Relaxed surfaces of Zr2S3Se3 (Pm)

Miller indices refer to the conventional cell with roughly a = 5.3 Å, b = 3.7 Å, c = 9.5 Å, beta = 97.8°. A slab's termination, or an adsorbate's site, needn't be the most stable one. Unless it was free, the lattice is the bulk crystal's, which may come from another functional.

A (001) slab (6 S, 6 Se and 4 Zr atoms), relaxed in r2SCAN with the first 6 atoms held:
16
Lattice="3.7081 0 0 0 5.2722 0 0 0 30.6499" pbc="T T F"
Zr 1.854 1.897 11.936
S 0 3.018 13.412
Se 0 0.822 13.694
Se 1.854 2.159 16.996
Se 1.854 4.493 16.956
Zr 0 3.343 18.654
Se 1.854 0.415 7.508
Se 1.854 3.349 7.532
Zr 0 4.527 9.199
S 0 1.883 10.101
S 1.854 4.534 11.029
S 0 0.697 19.557
S 1.854 3.351 20.485
Zr 1.854 0.713 21.392
S 0 1.842 22.855
Se 0 4.92 23.162

A (10-3) slab (12 S, 12 Se and 8 Zr atoms), relaxed in r2SCAN with the first 16 atoms held:
32
Lattice="3.7081 0 0 0 17.4208 0 0 0 28.5614" pbc="T T F"
S 1.854 2.935 11.752
S 0 15.909 11.791
Zr 1.854 0.231 12.421
Se 1.854 8.319 12.477
Se 0 13.172 13.223
Zr 0 3.935 13.287
S 0 1.239 13.956
Se 1.854 5.83 14.037
S 1.854 15.928 14.614
S 0 11.481 14.652
Se 1.854 3.891 15.338
Zr 1.854 13.224 15.283
Se 0 8.744 16.085
Zr 0 16.928 16.149
S 0 14.232 16.817
Se 1.854 1.402 16.899
Se 0 4.633 7.504
S 0 2.89 8.863
S 1.854 7.246 8.887
Zr 1.854 4.619 9.541
Se 0 0.174 10.357
Zr 0 8.057 10.439
Se 1.854 10.077 10.892
S 0 5.558 11.134
S 1.854 11.58 17.445
S 0 7.182 17.67
Zr 1.854 9.046 18.101
Se 1.854 16.866 18.186
Zr 0 12.487 19.06
S 0 9.842 19.66
Se 1.854 14.339 19.926
Se 1.854 12.298 21.073
